Relaxed surfaces of LaBi26MnSe18S3 (R3)

Miller indices refer to the conventional cell with roughly a = 11.3 Å, c = 40.6 Å. A slab's termination, or an adsorbate's site, needn't be the most stable one. Unless it was free, the lattice is the bulk crystal's, which may come from another functional.

A (0001) slab (26 Bi, 1 La, 1 Mn, 3 S and 18 Se atoms, net moment 4.8 μB), relaxed in RPBE with the first 21 atoms held:
49
Lattice="11.1525 0 0 -5.5763 9.6584 0 0 0 26.9342" pbc="T T F"
Se 1.572 4.651 11.231
Se -2.335 5.971 11.231
Se 0.762 8.695 11.231
Se 5.576 3.219 11.267
Se 2.246 0.449 11.351
Se 9.641 1.72 11.351
Se 4.842 7.489 11.351
Mn 0 0 13.086
Bi 7.225 1.365 13.164
Bi 3.146 2.719 13.164
Bi -0.764 4.085 13.177
Bi 6.358 5.574 13.164
Bi 2.42 6.954 13.177
Bi -1.656 8.277 13.177
Se 0.745 2.124 14.567
Se -4.109 7.952 14.567
Se 3.365 9.241 14.567
Se 4.76 0.918 14.714
Se 7.978 3.664 14.714
Se 3.991 5.077 14.714
Se 0 6.439 14.72
Se 0 0 7.704
Se 7.113 1.33 7.745
Se 3.171 2.834 7.745
Se 6.445 5.495 7.745
S -0.85 4.017 7.911
S 2.523 6.914 7.911
S -1.673 8.386 7.911
La 0 6.439 9.21
Bi 4.707 0.94 9.308
Bi 0.757 2.306 9.274
Bi 7.985 3.606 9.308
Bi 4.037 5.112 9.308
Bi -3.957 7.85 9.274
Bi 3.201 9.161 9.274
Bi 2.389 0.464 18.435
Bi 9.556 1.837 18.435
Bi 1.595 4.593 18.43
Bi -2.396 5.981 18.43
Bi 4.784 7.357 18.435
Bi 0.801 8.743 18.43
Bi 5.576 3.219 18.459
Bi 0 0 20.273
Bi 7.175 1.372 20.284
Bi 3.177 2.759 20.284
Bi -0.798 4.142 20.266
Bi 6.377 5.528 20.284
Bi 2.389 6.896 20.266
Bi -1.59 8.279 20.266

A (0001) slab with H added as an adsorbate (26 Bi, 1 H, 1 La, 1 Mn, 3 S and 18 Se atoms, net moment 4.9 μB), relaxed in RPBE with the first 35 atoms held:
50
Lattice="11.1525 0 0 -5.5763 9.6584 0 0 0 26.9342" pbc="T T F"
Bi 0 0 5.411
Bi 7.175 1.372 5.4
Bi 3.177 2.759 5.4
Bi -0.798 4.142 5.418
Bi 6.377 5.528 5.4
Bi 2.389 6.896 5.418
Bi -1.59 8.279 5.418
Bi 2.389 0.464 7.25
Bi 9.556 1.837 7.25
Bi 5.576 3.219 7.225
Bi 4.784 7.357 7.25
Bi 1.595 4.593 7.254
Bi -2.396 5.981 7.254
Bi 0.801 8.743 7.254
Se 4.76 0.918 10.97
Se 7.978 3.664 10.97
Se 3.991 5.077 10.97
Se 0 6.439 10.965
Se 0.745 2.124 11.117
Se -4.109 7.952 11.117
Se 3.365 9.241 11.117
Bi 7.225 1.365 12.52
Bi 3.146 2.719 12.52
Bi -0.764 4.085 12.508
Bi 6.358 5.574 12.52
Bi 2.42 6.954 12.508
Bi -1.656 8.277 12.508
Mn 0 0 12.598
Se 2.246 0.449 14.333
Se 9.641 1.72 14.333
Se 4.842 7.489 14.333
Se 5.576 3.219 14.417
Se 1.572 4.651 14.453
Se -2.335 5.971 14.453
Se 0.762 8.695 14.453
Bi 4.778 1.168 16.258
Bi -4.164 7.813 16.295
Bi 0.752 2.267 16.357
Bi 8.036 3.665 16.361
Bi 3.989 5.147 16.401
La 0.068 6.345 16.42
Bi 3.13 9.21 16.374
S -1.662 8.353 17.742
S -0.837 4.015 17.78
S 2.494 6.932 17.791
Se 7.108 1.394 17.916
Se 3.173 2.852 17.919
Se 6.41 5.517 17.923
Se 5.539 9.646 17.943
H -1.814 8.337 19.088

A (0001) slab with OH added as an adsorbate (26 Bi, 1 H, 1 La, 1 Mn, 1 O, 3 S and 18 Se atoms, net moment 4.9 μB), relaxed in RPBE with the first 35 atoms held:
51
Lattice="11.1525 0 0 -5.5763 9.6584 0 0 0 26.9342" pbc="T T F"
Se 0 0 6.454
Se 7.113 1.33 6.495
Se 3.171 2.834 6.495
Se 6.445 5.495 6.495
S -0.85 4.017 6.661
S 2.523 6.914 6.661
S -1.673 8.386 6.661
Bi 0.757 2.306 8.024
La 0 6.439 7.96
Bi -3.957 7.85 8.024
Bi 3.201 9.161 8.024
Bi 4.707 0.94 8.058
Bi 7.985 3.606 8.058
Bi 4.037 5.112 8.058
Se 5.576 3.219 10.017
Se 1.572 4.651 9.981
Se -2.335 5.971 9.981
Se 0.762 8.695 9.981
Se 2.246 0.449 10.101
Se 9.641 1.72 10.101
Se 4.842 7.489 10.101
Mn 0 0 11.836
Bi 7.225 1.365 11.914
Bi 3.146 2.719 11.914
Bi -0.764 4.085 11.927
Bi 6.358 5.574 11.914
Bi 2.42 6.954 11.927
Bi -1.656 8.277 11.927
Se 0.745 2.124 13.317
Se -4.109 7.952 13.317
Se 3.365 9.241 13.317
Se 4.76 0.918 13.464
Se 7.978 3.664 13.464
Se 3.991 5.077 13.464
Se 0 6.439 13.47
Bi -1.89 6.052 16.64
Bi 1.554 8.76 16.837
Bi 3.105 0.69 16.963
Bi -0.954 1.793 16.99
Bi 2.284 4.679 17.108
Bi 5.751 7.332 17.342
Bi 6.344 3.524 17.378
Bi -0.383 4.311 18.646
Bi -0.96 8.216 18.557
Bi 0.803 0.233 18.924
Bi 7.835 1.29 18.859
Bi 3.068 7.035 18.886
Bi 3.82 2.853 19.026
Bi 6.991 5.583 19.559
O 5.085 5.239 20.661
H 5.234 5.392 21.611

A (0001) slab (26 Bi, 1 La, 1 Mn, 3 S and 18 Se atoms, net moment 4.8 μB), relaxed in RPBE with the first 35 atoms held:
49
Lattice="11.1525 0 0 -5.5763 9.6584 0 0 0 26.9342" pbc="T T F"
Se 0 0 6.454
Se 7.113 1.33 6.495
Se 3.171 2.834 6.495
Se 6.445 5.495 6.495
S -0.85 4.017 6.661
S 2.523 6.914 6.661
S -1.673 8.386 6.661
Bi 0.757 2.306 8.024
La 0 6.439 7.96
Bi -3.957 7.85 8.024
Bi 3.201 9.161 8.024
Bi 4.707 0.94 8.058
Bi 7.985 3.606 8.058
Bi 4.037 5.112 8.058
Se 5.576 3.219 10.017
Se 1.572 4.651 9.981
Se -2.335 5.971 9.981
Se 0.762 8.695 9.981
Se 2.246 0.449 10.101
Se 9.641 1.72 10.101
Se 4.842 7.489 10.101
Mn 0 0 11.836
Bi 7.225 1.365 11.914
Bi 3.146 2.719 11.914
Bi -0.764 4.085 11.927
Bi 6.358 5.574 11.914
Bi 2.42 6.954 11.927
Bi -1.656 8.277 11.927
Se 0.745 2.124 13.317
Se -4.109 7.952 13.317
Se 3.365 9.241 13.317
Se 4.76 0.918 13.464
Se 7.978 3.664 13.464
Se 3.991 5.077 13.464
Se 0 6.439 13.47
Bi 9.758 1.78 17.25
Bi 5.77 3.146 17.242
Bi 4.977 7.295 17.217
Bi 0.987 8.674 17.246
Bi 2.586 0.392 17.252
Bi 1.777 4.527 17.251
Bi -2.188 5.915 17.259
Bi 7.366 1.313 19.082
Bi 3.383 2.696 19.084
Bi -0.604 4.071 19.099
Bi 6.554 5.457 19.069
Bi 2.596 6.834 19.067
Bi -1.396 8.217 19.093
Bi -5.387 9.58 19.076
